Relaxed structures from a DFT study of these cases:
- As on Ga's site with added H near the interface of Al2O3 on As-terminated In0.5Ga0.5As(001)
- As on Ga's site near the interface of Al2O3 on As-terminated In0.5Ga0.5As(001)

They can include metastable forms and reference structures, such as a clean host or a free molecule. Learned potentials proposed many of the starting structures, and made any amorphous part.

A periodic cell (Al58As56Ga24H5In24O81, charge +1), relaxed in r2SCAN:
248
Lattice="11.849 0 0 0 11.7451 0 -0.5169 -0.4714 31.2563" pbc="T T T"
As 0.934 0.748 0.215
As 7.952 2.083 0.233
As 4.145 4.738 0.2
As 8.122 7.746 0.252
As 10.648 4.849 0.392
H 5.249 5.767 0.387
As 0.667 6.518 0.464
As 3.48 9.372 0.632
As 9.603 9.712 0.623
In 11.811 2.772 1.542
In 5.808 8.734 1.531
Ga 2.668 11.496 1.578
Ga 8.533 0.022 1.72
In 5.735 2.975 1.658
Ga 2.624 5.756 1.872
Ga 9.013 5.953 1.857
In 11.692 8.618 1.857
As 4.125 1.333 2.992
As 10.091 1.403 3.097
As 7.395 4.433 3.111
As 4.193 7.214 3.172
As 7.275 10.18 3.188
As 1.42 4.156 3.263
As 1.401 10.149 3.269
As 10.145 7.304 3.51
In 5.701 -0.05 4.591
Ga 2.877 2.792 4.614
Ga 8.701 2.846 4.564
Ga 2.793 8.658 4.636
In 11.584 11.608 4.628
In 5.723 5.74 4.681
In 11.723 5.656 4.764
Ga 8.654 8.761 4.762
As 1.393 1.381 6.045
As 7.339 1.375 6.076
As 4.173 10.151 6.101
As 4.18 4.223 6.159
As 10.025 4.243 6.155
As 1.474 7.194 6.154
As 7.283 7.244 6.168
As 10.041 10.198 6.197
Ga 3.045 0.171 7.32
Ga 8.673 -0.078 7.604
In 5.8 2.809 7.634
In 11.671 2.811 7.615
Ga 2.803 5.71 7.603
Ga 8.658 5.748 7.602
In 11.595 8.577 7.558
In 5.729 8.711 7.679
H 2.158 10.68 8.522
As 4.183 1.344 9.127
As 10.062 1.341 9.066
As 1.41 4.289 9.072
As 7.334 4.299 9.118
As 4.131 7.175 9.083
As 10.015 7.177 9.104
As 7.351 10.188 9.095
As 1.168 9.854 9.375
Ga 2.757 2.831 10.542
Ga 8.714 2.811 10.535
In 11.575 -0.081 10.649
In 5.698 5.731 10.601
In 11.604 5.684 10.567
Ga 8.679 8.698 10.578
In 5.761 11.577 10.626
Ga 2.786 8.487 10.679
As 1.395 1.387 12.008
As 7.356 1.395 12.028
As 7.297 7.22 12.028
As 4.171 10.031 12.014
As 4.122 4.225 12.073
As 10.061 4.188 12.067
As 1.333 7.091 12.087
As 10.04 10.142 12.089
Ga 2.784 -0.172 13.325
Ga 8.647 5.698 13.424
Ga 8.731 -0.03 13.517
Ga 2.665 5.612 13.542
In -0.178 2.779 13.63
In 5.79 2.826 13.579
In -0.206 8.641 13.551
In 5.747 8.628 13.633
As 4.13 1.232 14.8
As 1.413 10.244 14.83
As 3.995 7.094 14.946
As 9.951 7.124 14.894
As 7.393 10.266 14.922
As 7.308 4.409 15.069
As 10.112 1.326 15.161
As 1.374 4.215 15.182
Ga 2.837 8.845 16.28
Ga 8.766 8.768 16.336
In 5.604 -0.21 16.403
Ga 2.774 2.493 16.435
Ga 8.688 2.921 16.486
In 11.512 5.774 16.506
In -0.104 -0.244 16.641
In 5.506 5.706 16.598
As 0.747 7.963 17.509
As 6.569 7.962 17.515
H 8.411 0.313 17.742
As 2.119 0.551 17.797
As 7.308 1.355 17.78
As 4.555 3.496 17.76
As 10.63 9.449 17.94
As 4.644 9.581 17.87
As 9.974 4.497 18.247
H 1.079 7.68 18.96
Al 3.004 3.96 19.44
O 9.611 -0.238 19.733
O 1.402 4.672 19.743
O 6.87 5.902 19.82
Al -0.168 3.752 19.861
Al 6.914 7.853 19.91
O 0 1.966 19.957
Al 8.624 5.714 19.969
Al 1.574 1.062 20.086
Al 7.466 1.754 20.211
O 6.939 9.63 20.175
O 4.534 0.364 20.301
O 8.769 7.49 20.393
Al 10.405 1.055 20.495
O 9.139 2.341 20.515
Al 8.338 10.675 20.512
O 2.743 2.503 20.642
O 3.817 5.173 20.551
Al 5.638 10.838 20.638
O 6.096 2.809 20.703
Al 4.499 1.975 20.757
Al 5.47 5.758 20.876
O 7.138 0.174 20.966
Al 2.126 5.852 21.035
O 5.452 7.527 21.084
O 1.148 -0.111 21.287
O 2.632 7.528 21.404
O 11.145 3.875 21.585
O 8.738 4.965 21.596
O 0.383 6.4 21.592
Al 9.852 8.248 21.651
O -0.302 8.902 21.842
O 9.133 9.873 21.873
Al 9.337 3.332 22.011
Al 4.139 8.33 22.007
O 4.735 10.047 22.013
O 10.502 0.745 22.273
O 6.237 5.141 22.403
Al 1.081 7.858 22.391
Al 0.659 10.409 22.371
O 4.411 2.664 22.493
Al 6.177 3.341 22.457
O 1.984 4.77 22.492
O 7.793 2.557 22.631
Al 0.183 5 22.624
Al 2.711 3.206 22.741
Al 7.925 5.91 22.913
O 9.295 7.167 22.979
O 1.938 9.4 23.034
Al 9.741 10.852 23.214
Al 11.41 1.848 23.336
O 1.24 2.424 23.305
Al 4.795 10.982 23.577
O 5.893 0.751 23.739
O 10.098 3.005 23.669
O 4.106 7.724 23.712
O 11.416 10.738 23.817
O 8.476 0.026 24.002
Al 7.478 1.483 24.002
O 3.535 0.52 24.111
O 1.236 7.295 24.091
O 7.097 7.073 24.216
O 6.117 3.157 24.306
O 11.445 5.173 24.312
Al 4.638 1.945 24.425
O 8.313 4.861 24.375
O 6.138 10.011 24.364
O 9.064 9.444 24.524
O 3.225 3.304 24.609
Al 8.817 7.722 24.613
Al 2.587 8.567 24.559
Al 5.402 7.193 24.774
O 3.77 9.972 24.847
Al 9.957 4.302 24.892
O -0.04 1.41 25.02
Al 7.72 10.452 24.954
Al 6.683 4.631 25.099
Al 1.525 2.397 25.204
O 5.124 5.487 25.258
Al 0.827 6.067 25.322
Al -0.128 -0.283 25.396
Al 3.022 -0.293 25.665
O 7.907 1.668 25.796
Al 3.613 4.619 25.797
O 2.491 5.906 25.936
O 9.579 6.964 25.948
O 1.359 10.744 25.935
Al 5.324 9.853 25.985
O 0.987 3.703 26.228
O 2.458 1.308 26.276
O 4.946 1.969 26.252
O 5.337 8.094 26.31
O 2.241 8.439 26.318
O 9.865 3.46 26.439
O 10.317 0.029 26.476
Al 9.54 1.666 26.584
O 7.113 10.266 26.591
Al 6.563 2.327 26.749
O 6.824 4.092 26.746
O 0.308 6.692 26.915
O 4.417 11.115 26.874
Al 10.598 7.544 27.227
O 11.154 9.242 27.256
Al 1.145 9.553 27.337
O 3.524 3.855 27.44
Al 3.509 2.036 27.523
Al 2.165 6.983 27.467
Al 1.11 3.657 27.969
Al 5.222 7.62 28.041
Al 10.627 10.814 27.983
O 3.849 6.529 28.245
Al 9.7 3.708 28.286
Al 6.764 4.84 28.341
Al 7.691 10.023 28.255
O 9.389 1.93 28.359
O 6.907 2.022 28.417
O 6.601 6.576 28.42
O 8.397 8.467 28.371
O 0.467 11.122 28.374
O 1.856 2.132 28.609
Al 4.757 11.22 28.638
O 11.359 4.11 28.672
O 1.701 5.287 28.694
O 1.781 8.44 28.659
O 9.055 11.112 28.72
O 8.472 4.908 28.756
O 10.341 6.762 28.821
O 4.714 9.158 28.779
O 4.457 1.339 28.894
Al 3.628 4.891 28.961
O 6.551 11.179 29.012
Al 8.444 6.857 29.077
Al 8.013 0.81 29.192
O 5.431 4.095 29.213
O 2.979 11.037 29.178
Al 1.557 0.459 29.333
Al -0.07 5.748 29.304
Al 3.068 9.274 29.573
Al 5.677 2.352 29.684
H 9.515 9.432 30.451

A periodic cell (Al58As56Ga24H5In24O81, net moment 1 μB), relaxed in r2SCAN:
248
Lattice="11.849 0 0 0 11.7451 0 -0.5169 -0.4714 31.2563" pbc="T T T"
As 4.059 4.77 0.14
As 0.97 0.693 0.243
As 8.17 7.676 0.271
As 8.411 1.853 0.377
As 10.644 4.754 0.402
H 5.256 5.676 0.374
As 0.642 6.449 0.472
As 3.54 9.361 0.617
As 9.693 9.602 0.636
In 5.95 2.77 1.299
In 5.868 8.702 1.517
In 11.804 2.689 1.573
Ga 2.751 11.485 1.59
Ga 2.636 5.753 1.848
Ga 8.742 11.636 1.786
Ga 9.031 5.854 1.879
In 11.758 8.547 1.877
As 4.26 1.34 2.903
As 7.396 4.283 3.016
As 10.214 1.306 3.233
As 1.467 4.116 3.239
As 4.242 7.178 3.158
As 7.354 10.117 3.202
As 1.472 10.099 3.268
As 10.183 7.231 3.51
Ga 2.976 2.76 4.541
In 5.757 11.668 4.541
Ga 8.744 2.79 4.551
In 5.787 5.648 4.6
Ga 2.861 8.616 4.632
In 11.712 11.529 4.719
In -0.075 5.596 4.758
Ga 8.7 8.689 4.765
As 1.513 1.36 6.043
As 7.381 1.323 6.074
As 4.236 4.188 6.136
As 1.522 7.149 6.147
As 7.318 7.16 6.143
As 4.242 10.124 6.086
As 10.062 4.198 6.153
As 10.089 10.126 6.214
Ga 3.14 0.145 7.323
In -0.121 2.762 7.581
In 5.844 2.769 7.615
Ga 2.853 5.667 7.583
Ga 8.702 5.703 7.595
In 11.639 8.511 7.564
In 5.782 8.654 7.642
Ga 8.719 11.618 7.595
H 2.189 10.645 8.508
As 4.241 1.317 9.147
As 10.109 1.306 9.052
As 1.452 4.247 9.06
As 7.372 4.259 9.115
As 4.173 7.142 9.073
As 10.049 7.13 9.116
As 7.389 10.137 9.084
As 1.21 9.817 9.368
Ga 2.794 2.799 10.538
Ga 8.755 2.774 10.523
In 11.613 -0.118 10.636
In 11.646 5.637 10.558
In 5.734 5.695 10.587
Ga 8.716 8.663 10.572
In 5.812 11.534 10.62
Ga 2.828 8.455 10.668
As 1.422 1.359 12.005
As 7.394 1.363 12.027
As 7.324 7.191 12.025
As 4.203 10.006 12.012
As 4.149 4.204 12.073
As 10.091 4.157 12.067
As 1.366 7.062 12.079
As 10.07 10.118 12.087
Ga 2.811 -0.197 13.321
Ga 8.673 5.671 13.418
Ga 8.764 -0.053 13.517
Ga 2.69 5.588 13.54
In -0.176 8.613 13.537
In -0.154 2.749 13.629
In 5.817 2.797 13.567
In 5.774 8.601 13.627
As 4.148 1.216 14.8
As 1.429 10.224 14.825
As 4.014 7.077 14.946
As 9.972 7.107 14.888
As 7.417 10.246 14.919
As 7.323 4.391 15.064
As 10.129 1.311 15.171
As 1.389 4.194 15.184
Ga 8.786 8.749 16.334
Ga 2.853 8.83 16.272
In 5.624 -0.228 16.393
Ga 2.787 2.471 16.438
Ga 8.697 2.911 16.488
In 11.524 5.758 16.505
In 5.523 5.693 16.597
In -0.088 11.482 16.637
As 0.761 7.948 17.509
As 6.58 7.956 17.516
H 8.411 0.314 17.76
As 2.122 0.537 17.807
As 7.305 1.353 17.783
As 4.551 3.496 17.772
As 10.645 9.433 17.941
As 4.651 9.573 17.863
As 9.958 4.516 18.255
H 1.094 7.663 18.959
Al 2.987 3.978 19.436
O 9.605 -0.225 19.737
O 1.384 4.691 19.736
O 6.859 5.921 19.83
O -0.02 1.986 19.949
Al -0.186 3.771 19.862
Al 6.902 7.874 19.914
Al 8.611 5.737 19.987
Al 1.553 1.08 20.084
Al 7.447 1.771 20.213
O 6.926 9.652 20.175
O 4.53 0.387 20.305
O 8.753 7.515 20.403
Al 10.387 1.077 20.499
O 9.115 2.361 20.521
O 3.799 5.199 20.541
Al 8.327 10.697 20.516
O 2.724 2.518 20.62
O 6.083 2.828 20.705
Al 5.629 10.861 20.65
Al 4.479 2.001 20.752
Al 5.451 5.781 20.877
O 7.129 0.193 20.974
Al 2.108 5.879 21.025
O 5.434 7.551 21.08
O 1.114 -0.084 21.291
O 2.615 7.556 21.393
O 11.125 3.893 21.584
O 8.719 4.99 21.616
O 0.364 6.426 21.574
Al 9.826 8.278 21.666
O -0.327 8.927 21.838
O 9.109 9.905 21.887
Al 9.309 3.349 22.021
Al 4.122 8.353 22.007
O 4.718 10.072 22.017
O 10.476 0.778 22.277
O 6.21 5.163 22.402
Al 1.061 7.887 22.375
Al 0.622 10.436 22.378
O 4.387 2.701 22.481
Al 6.153 3.363 22.46
O 1.965 4.805 22.486
O 7.769 2.58 22.65
Al 0.159 5.03 22.614
Al 2.699 3.248 22.759
Al 7.893 5.934 22.934
O 9.271 7.197 22.991
O 1.91 9.43 23.027
Al 9.697 10.891 23.236
Al 11.39 1.884 23.331
O 1.218 2.471 23.298
Al 4.767 11.015 23.584
O 10.073 3.034 23.674
O 4.083 7.743 23.708
O 5.86 0.782 23.752
O 11.378 10.762 23.822
O 8.45 0.088 24.035
O 3.507 0.557 24.113
Al 7.426 1.537 24.051
O 1.215 7.317 24.067
O 7.067 7.121 24.193
O 6.095 3.171 24.306
O 11.405 5.211 24.293
O 8.276 4.887 24.399
O 6.112 10.055 24.371
Al 4.616 1.974 24.459
O 9.021 9.494 24.525
O 3.211 3.341 24.611
Al 8.773 7.771 24.614
Al 2.559 8.592 24.554
Al 5.38 7.207 24.771
O 3.738 10.002 24.839
Al 9.931 4.327 24.898
O -0.05 1.434 25.003
Al 7.685 10.506 24.978
Al 6.663 4.612 25.145
Al 1.491 2.433 25.197
O 5.119 5.501 25.279
Al 0.802 6.09 25.299
Al -0.161 -0.249 25.4
Al 2.989 -0.26 25.663
Al 3.585 4.657 25.809
O 7.821 1.669 25.873
O 2.469 5.95 25.908
O 1.328 10.784 25.934
O 9.516 7.016 25.957
Al 5.29 9.881 25.987
O 0.942 3.756 26.195
O 2.427 1.349 26.262
O 4.917 2.029 26.288
O 5.309 8.121 26.292
O 2.203 8.48 26.308
O 9.823 3.477 26.438
O 10.285 0.075 26.474
Al 9.475 1.69 26.612
O 7.071 10.289 26.606
O 6.808 4.085 26.789
Al 6.515 2.327 26.898
O 0.269 6.744 26.859
O 4.389 11.158 26.859
Al 10.571 7.579 27.213
O 11.117 9.281 27.242
Al 1.109 9.595 27.337
O 3.423 3.902 27.448
Al 3.439 2.084 27.53
Al 2.114 7.022 27.454
Al 1.083 3.716 27.942
Al 5.193 7.655 28.026
Al 10.585 10.846 27.98
O 3.805 6.586 28.208
Al 9.662 3.739 28.303
Al 7.644 10.066 28.276
O 9.324 1.972 28.367
Al 6.729 4.883 28.361
O 6.572 6.619 28.407
O 8.351 8.512 28.407
O 0.423 11.161 28.367
O 6.838 2.101 28.603
O 1.786 2.166 28.592
Al 4.714 11.268 28.629
O 11.327 4.149 28.652
O 1.635 5.375 28.652
O 1.741 8.48 28.652
O 4.688 9.2 28.745
O 9.016 11.146 28.705
O 8.442 4.951 28.764
O 10.321 6.801 28.81
O 4.388 1.38 28.873
Al 3.569 4.976 28.973
O 6.503 11.234 29.019
Al 8.418 6.893 29.085
O 5.341 4.189 29.171
O 2.94 11.06 29.157
Al 1.517 0.487 29.337
Al 7.99 0.837 29.276
Al -0.111 5.775 29.322
Al 3.047 9.299 29.56
Al 5.485 2.467 29.767
H 9.562 9.384 30.461

A periodic cell (Al58As56Ga24H5In24O81, charge -1), relaxed in r2SCAN:
248
Lattice="11.849 0 0 0 11.7451 0 -0.5169 -0.4714 31.2563" pbc="T T T"
As 0.931 0.745 0.214
As 7.941 2.08 0.229
As 4.137 4.708 0.189
As 8.117 7.744 0.248
As 10.655 4.837 0.384
H 5.248 5.729 0.378
As 0.677 6.51 0.483
As 3.469 9.354 0.625
As 9.603 9.705 0.631
In 11.803 2.761 1.566
In 5.787 8.722 1.568
Ga 2.649 11.469 1.601
Ga 8.526 0.009 1.746
In 5.726 2.945 1.692
Ga 9.01 5.938 1.849
Ga 2.631 5.724 1.893
In 11.695 8.616 1.88
As 4.112 1.3 2.999
As 10.085 1.389 3.109
As 7.394 4.423 3.113
As 4.194 7.185 3.187
As 7.26 10.177 3.204
As 1.423 4.131 3.282
As 1.394 10.138 3.301
As 10.148 7.282 3.5
Ga 8.692 2.831 4.591
In 5.659 11.664 4.647
Ga 2.856 2.736 4.651
In 5.737 5.73 4.717
Ga 2.815 8.646 4.675
In 11.594 11.629 4.681
In 11.726 5.647 4.788
Ga 8.666 8.748 4.761
As 1.427 1.337 6.099
As 7.327 1.358 6.091
As 4.124 10.154 6.132
As 4.182 4.185 6.15
As 10.028 4.229 6.168
As 1.467 7.182 6.173
As 7.315 7.244 6.167
As 10.042 10.178 6.199
Ga 8.678 -0.098 7.624
In 11.681 2.78 7.617
Ga 2.785 5.654 7.599
Ga 8.685 5.76 7.62
In 11.65 8.632 7.624
Ga 2.744 11.618 7.603
In 5.767 2.765 7.671
In 5.711 8.708 7.669
As 4.178 7.073 9.019
As 1.329 10.208 9.034
As 4.146 1.299 9.117
As 10.061 1.337 9.081
As 1.392 4.269 9.098
As 7.337 4.291 9.112
As 10.068 7.174 9.126
H 4.287 10.031 9.125
As 7.354 10.178 9.108
Ga 3.282 9.13 10.037
Ga 2.791 2.808 10.533
Ga 8.74 2.835 10.534
In 5.756 -0.145 10.648
In 11.627 -0.126 10.59
In 5.697 5.702 10.617
Ga 8.718 8.71 10.563
In -0.143 5.763 10.657
As 1.536 7.261 11.933
As 1.391 1.383 12.006
As 7.397 1.412 12.03
As 7.307 7.223 12.014
As 4.105 4.229 12.1
As 10.092 4.22 12.058
As 4.205 10.081 12.107
As 10.1 10.127 12.087
Ga 2.767 -0.153 13.357
Ga 8.662 5.711 13.414
Ga 8.771 -0.035 13.488
Ga 2.592 5.693 13.469
In -0.113 8.554 13.466
In -0.164 2.79 13.616
In 5.797 2.825 13.561
In 5.753 8.596 13.642
As 4.134 1.251 14.82
As 1.405 10.222 14.844
As 9.975 7.143 14.879
As 7.421 10.257 14.904
As 3.987 7.075 14.966
As 7.314 4.414 15.065
As 10.135 1.325 15.157
As 1.391 4.232 15.175
Ga 2.851 8.846 16.291
Ga 8.798 8.775 16.327
In 5.624 -0.221 16.369
Ga 2.772 2.509 16.441
Ga 8.698 2.918 16.453
In 11.519 5.776 16.482
In 5.52 5.704 16.599
In -0.096 11.49 16.637
As 0.75 7.957 17.526
As 6.583 7.968 17.521
H 8.424 0.318 17.734
As 2.115 0.568 17.813
As 7.318 1.357 17.756
As 4.561 3.484 17.801
As 4.674 9.6 17.894
As 10.64 9.445 17.963
As 9.972 4.511 18.248
H 1.069 7.649 18.977
Al 2.989 3.971 19.44
O 9.598 -0.232 19.746
O 1.391 4.682 19.751
O 6.872 5.899 19.83
Al -0.183 3.761 19.856
Al 6.914 7.85 19.908
O -0.01 1.974 19.973
Al 8.628 5.712 19.969
Al 1.566 1.07 20.094
Al 7.467 1.751 20.173
O 6.937 9.62 20.196
O 4.509 0.387 20.317
O 8.766 7.488 20.405
Al 10.397 1.06 20.499
O 9.131 2.342 20.524
Al 8.322 10.679 20.517
O 3.808 5.182 20.56
Al 5.606 10.833 20.585
Al 4.506 2.013 20.714
O 2.723 2.526 20.683
O 6.12 2.82 20.699
O 7.114 0.178 20.936
Al 5.467 5.756 20.876
Al 2.118 5.862 21.037
O 5.448 7.523 21.087
O 1.136 -0.099 21.302
O 2.624 7.538 21.405
O 11.139 3.879 21.589
O 8.737 4.968 21.603
O 0.375 6.408 21.598
Al 9.844 8.257 21.651
O -0.309 8.91 21.848
O 9.126 9.882 21.88
Al 9.333 3.334 22.015
Al 4.138 8.333 22
O 4.723 10.051 21.996
O 10.494 0.748 22.28
O 6.236 5.144 22.408
Al 1.074 7.867 22.391
Al 0.649 10.416 22.377
O 4.424 2.678 22.477
Al 6.183 3.341 22.453
O 1.98 4.777 22.493
Al 0.18 5.002 22.623
O 7.798 2.564 22.651
Al 2.707 3.198 22.685
Al 7.924 5.914 22.913
O 9.293 7.174 22.984
O 1.928 9.409 23.038
Al 9.737 10.867 23.213
Al 11.412 1.856 23.331
O 1.239 2.433 23.29
Al 4.792 10.991 23.558
O 5.889 0.755 23.744
O 10.101 3.009 23.675
O 4.103 7.73 23.707
O 11.408 10.742 23.824
O 8.468 0.031 24.006
Al 7.47 1.49 24.013
O 3.53 0.527 24.097
O 1.237 7.299 24.086
O 7.093 7.078 24.216
O 6.114 3.16 24.306
O 11.439 5.181 24.309
Al 4.631 1.956 24.415
O 8.312 4.869 24.379
O 6.132 10.013 24.351
O 9.059 9.447 24.527
O 3.224 3.306 24.594
Al 8.814 7.726 24.617
Al 2.584 8.573 24.557
Al 5.397 7.194 24.769
O 3.767 9.98 24.836
Al 9.955 4.305 24.896
Al 7.711 10.452 24.947
O -0.025 1.415 25.01
Al 6.68 4.633 25.097
Al 1.536 2.409 25.185
O 5.12 5.489 25.254
Al 0.828 6.068 25.315
Al -0.127 -0.272 25.399
Al 3.021 -0.284 25.655
O 7.897 1.671 25.805
Al 3.607 4.619 25.789
O 2.493 5.913 25.928
O 1.36 10.749 25.929
O 9.575 6.967 25.951
Al 5.316 9.858 25.974
O 4.938 1.979 26.247
O 0.989 3.714 26.211
O 2.458 1.316 26.265
O 5.328 8.099 26.301
O 2.244 8.446 26.315
O 9.86 3.463 26.444
O 10.319 0.046 26.477
Al 9.526 1.673 26.597
O 7.105 10.262 26.583
O 6.821 4.097 26.744
Al 6.552 2.333 26.758
O 0.307 6.708 26.891
O 4.415 11.122 26.863
Al 10.598 7.546 27.23
O 11.15 9.249 27.253
Al 1.145 9.561 27.335
O 3.51 3.861 27.435
Al 3.501 2.041 27.523
Al 2.153 6.985 27.467
Al 1.112 3.669 27.955
Al 5.211 7.625 28.036
Al 10.624 10.82 27.983
O 3.842 6.532 28.239
Al 7.688 10.022 28.248
Al 9.697 3.712 28.303
Al 6.761 4.852 28.337
O 9.381 1.937 28.368
O 6.897 2.023 28.421
O 6.595 6.588 28.408
O 8.406 8.469 28.358
O 0.465 11.131 28.363
O 1.849 2.137 28.596
Al 4.749 11.223 28.632
O 11.361 4.109 28.663
O 1.69 5.301 28.684
O 1.775 8.447 28.653
O 9.046 11.118 28.707
O 8.468 4.918 28.75
O 10.348 6.761 28.823
O 4.704 9.164 28.765
O 4.453 1.343 28.888
Al 3.623 4.895 28.965
O 6.543 11.173 29.001
Al 8.446 6.867 29.091
Al 7.999 0.81 29.205
O 5.426 4.102 29.199
O 2.973 11.041 29.166
Al 1.55 0.465 29.34
Al -0.081 5.734 29.344
Al 3.062 9.278 29.578
Al 5.667 2.36 29.699
H 9.521 9.432 30.46

A periodic cell (Al58As56Ga24H5In24O81, net moment 1 μB), relaxed in r2SCAN:
248
Lattice="11.849 0 0 0 11.7451 0 -0.5169 -0.4714 31.2563" pbc="T T T"
As 0.925 0.735 0.223
As 7.939 2.079 0.232
As 4.132 4.718 0.191
As 8.12 7.745 0.251
As 10.644 4.844 0.391
H 5.237 5.746 0.382
As 0.667 6.514 0.473
As 3.475 9.377 0.647
As 9.601 9.709 0.631
In 5.808 8.736 1.549
In 11.795 2.764 1.564
Ga 2.642 11.49 1.63
Ga 8.519 0.016 1.737
In 5.721 2.959 1.669
Ga 2.613 5.725 1.879
Ga 9.008 5.946 1.861
In 11.694 8.621 1.872
As 4.112 1.32 3
As 10.073 1.402 3.107
As 7.382 4.434 3.108
As 4.175 7.202 3.159
As 7.256 10.188 3.206
As 1.412 4.137 3.28
As 1.381 10.145 3.309
As 10.144 7.297 3.506
In 5.652 -0.07 4.639
Ga 2.849 2.747 4.649
Ga 8.679 2.846 4.592
In 5.731 5.751 4.707
Ga 2.805 8.646 4.675
In 11.579 11.643 4.678
In 11.718 5.655 4.785
Ga 8.654 8.761 4.765
As 1.415 1.35 6.092
As 7.316 1.368 6.086
As 4.176 4.204 6.138
As 4.109 10.172 6.118
As 10.014 4.246 6.165
As 1.46 7.185 6.175
As 7.293 7.262 6.172
As 10.032 10.192 6.199
Ga 2.731 -0.114 7.6
Ga 8.669 -0.085 7.625
In 11.669 2.792 7.616
Ga 2.778 5.657 7.605
Ga 8.669 5.77 7.632
In 11.64 8.64 7.617
In 5.759 2.779 7.67
In 5.681 8.739 7.687
As 4.171 7.071 9.024
As 1.322 10.215 9.023
As 4.139 1.306 9.107
As 10.057 1.345 9.078
As 1.389 4.268 9.096
As 7.332 4.292 9.114
As 10.063 7.182 9.121
H 4.265 10.034 9.114
As 7.353 10.189 9.107
Ga 3.267 9.129 10.047
Ga 2.786 2.811 10.548
Ga 8.74 2.841 10.545
In 11.625 -0.121 10.593
In 5.692 5.706 10.627
Ga 8.712 8.716 10.569
In 5.762 -0.129 10.656
In -0.149 5.772 10.661
As 1.538 7.272 11.919
As 1.383 1.386 12.006
As 7.397 1.42 12.034
As 7.307 7.226 12.013
As 4.101 4.233 12.1
As 10.093 4.228 12.058
As 4.21 10.089 12.097
As 10.096 10.134 12.081
Ga 2.764 -0.146 13.359
Ga 8.66 5.716 13.424
Ga 8.768 -0.03 13.501
Ga 2.586 5.704 13.476
In -0.12 8.561 13.47
In -0.171 2.794 13.624
In 5.796 2.833 13.573
In 5.752 8.601 13.646
As 4.137 1.249 14.816
As 1.414 10.216 14.836
As 9.981 7.144 14.879
As 7.42 10.257 14.905
As 3.99 7.078 14.958
As 7.317 4.416 15.068
As 10.134 1.325 15.161
As 1.387 4.238 15.17
Ga 2.856 8.843 16.292
Ga 8.797 8.776 16.331
In 5.622 -0.218 16.379
Ga 2.774 2.516 16.437
Ga 8.7 2.921 16.469
In 11.518 5.778 16.493
In 5.514 5.705 16.601
In -0.093 11.488 16.639
As 0.755 7.96 17.525
As 6.585 7.964 17.519
H 8.419 0.318 17.737
As 2.123 0.567 17.8
As 7.315 1.358 17.763
As 4.561 3.492 17.786
As 4.674 9.591 17.887
As 10.643 9.446 17.961
As 9.975 4.506 18.248
H 1.076 7.659 18.976
Al 2.996 3.962 19.443
O 9.599 -0.239 19.741
O 1.395 4.673 19.75
O 6.871 5.895 19.828
Al -0.177 3.752 19.859
Al 6.914 7.846 19.91
O -0.008 1.965 19.965
Al 8.627 5.709 19.97
Al 1.569 1.062 20.087
Al 7.464 1.747 20.185
O 6.937 9.617 20.191
O 4.513 0.371 20.313
O 8.767 7.484 20.401
Al 10.398 1.053 20.497
O 9.131 2.337 20.521
Al 8.325 10.673 20.517
O 3.811 5.172 20.562
Al 5.614 10.828 20.604
Al 4.501 1.989 20.738
O 2.731 2.512 20.669
O 6.107 2.809 20.703
O 7.118 0.172 20.945
Al 5.468 5.751 20.878
Al 2.12 5.852 21.039
O 5.449 7.518 21.088
O 1.139 -0.109 21.292
O 2.626 7.528 21.407
O 11.141 3.87 21.588
O 8.738 4.961 21.602
O 0.377 6.399 21.599
Al 9.845 8.249 21.652
O -0.308 8.902 21.845
O 9.126 9.874 21.879
Al 9.333 3.327 22.014
Al 4.137 8.326 22.005
O 4.726 10.043 22.004
O 10.496 0.741 22.278
O 6.236 5.136 22.408
Al 1.075 7.859 22.391
Al 0.651 10.408 22.373
O 4.418 2.665 22.489
Al 6.18 3.335 22.457
O 1.98 4.769 22.497
O 7.795 2.556 22.646
Al 0.18 4.994 22.625
Al 2.707 3.195 22.711
Al 7.924 5.905 22.915
O 9.289 7.167 22.984
O 1.931 9.402 23.037
Al 9.737 10.856 23.214
Al 11.41 1.846 23.333
O 1.238 2.422 23.298
Al 4.792 10.981 23.566
O 5.89 0.747 23.745
O 10.1 3.002 23.674
O 4.101 7.723 23.712
O 11.41 10.733 23.821
O 8.47 0.024 24.006
Al 7.472 1.481 24.01
O 3.53 0.517 24.106
O 1.231 7.299 24.091
O 7.091 7.066 24.222
O 6.114 3.153 24.31
O 11.441 5.173 24.313
Al 4.632 1.945 24.421
O 8.312 4.859 24.379
O 6.133 10.005 24.359
O 9.058 9.44 24.53
O 3.221 3.297 24.603
Al 8.812 7.719 24.618
Al 2.582 8.568 24.559
Al 5.395 7.189 24.775
O 3.767 9.971 24.843
Al 9.955 4.298 24.896
O -0.034 1.404 25.014
Al 7.713 10.447 24.951
Al 6.678 4.631 25.098
Al 1.528 2.394 25.196
O 5.116 5.483 25.258
Al 0.822 6.072 25.318
Al -0.13 -0.285 25.398
Al 3.019 -0.295 25.662
O 7.901 1.664 25.802
Al 3.604 4.612 25.792
O 2.484 5.901 25.933
O 1.357 10.739 25.935
O 9.574 6.961 25.952
Al 5.317 9.851 25.98
O 0.983 3.692 26.226
O 2.455 1.303 26.274
O 4.939 1.966 26.251
O 5.33 8.092 26.309
O 2.242 8.435 26.32
O 9.861 3.456 26.443
O 10.319 0.033 26.481
Al 9.532 1.664 26.593
O 7.106 10.261 26.588
O 6.819 4.091 26.745
Al 6.555 2.327 26.751
O 0.303 6.697 26.905
O 4.41 11.108 26.875
Al 10.593 7.542 27.231
O 11.151 9.241 27.259
Al 1.144 9.55 27.34
O 3.515 3.851 27.438
Al 3.503 2.031 27.524
Al 2.155 6.975 27.469
Al 1.106 3.653 27.966
Al 5.213 7.616 28.041
Al 10.626 10.814 27.986
O 3.843 6.522 28.242
Al 9.695 3.705 28.295
Al 6.76 4.841 28.34
Al 7.688 10.018 28.251
O 9.382 1.928 28.366
O 6.899 2.016 28.417
O 6.595 6.577 28.418
O 8.401 8.463 28.363
O 0.467 11.12 28.375
O 1.851 2.126 28.609
Al 4.75 11.214 28.64
O 11.357 4.103 28.673
O 1.691 5.288 28.688
O 1.777 8.435 28.661
O 9.049 11.111 28.715
O 8.467 4.908 28.754
O 10.341 6.756 28.823
O 4.706 9.15 28.782
O 4.451 1.333 28.893
Al 3.623 4.885 28.962
O 6.545 11.169 29.01
Al 8.442 6.857 29.083
Al 8.003 0.806 29.198
O 5.426 4.092 29.207
O 2.977 11.03 29.187
Al 1.554 0.455 29.344
Al -0.078 5.736 29.323
Al 3.063 9.265 29.582
Al 5.67 2.349 29.689
H 9.507 9.436 30.457
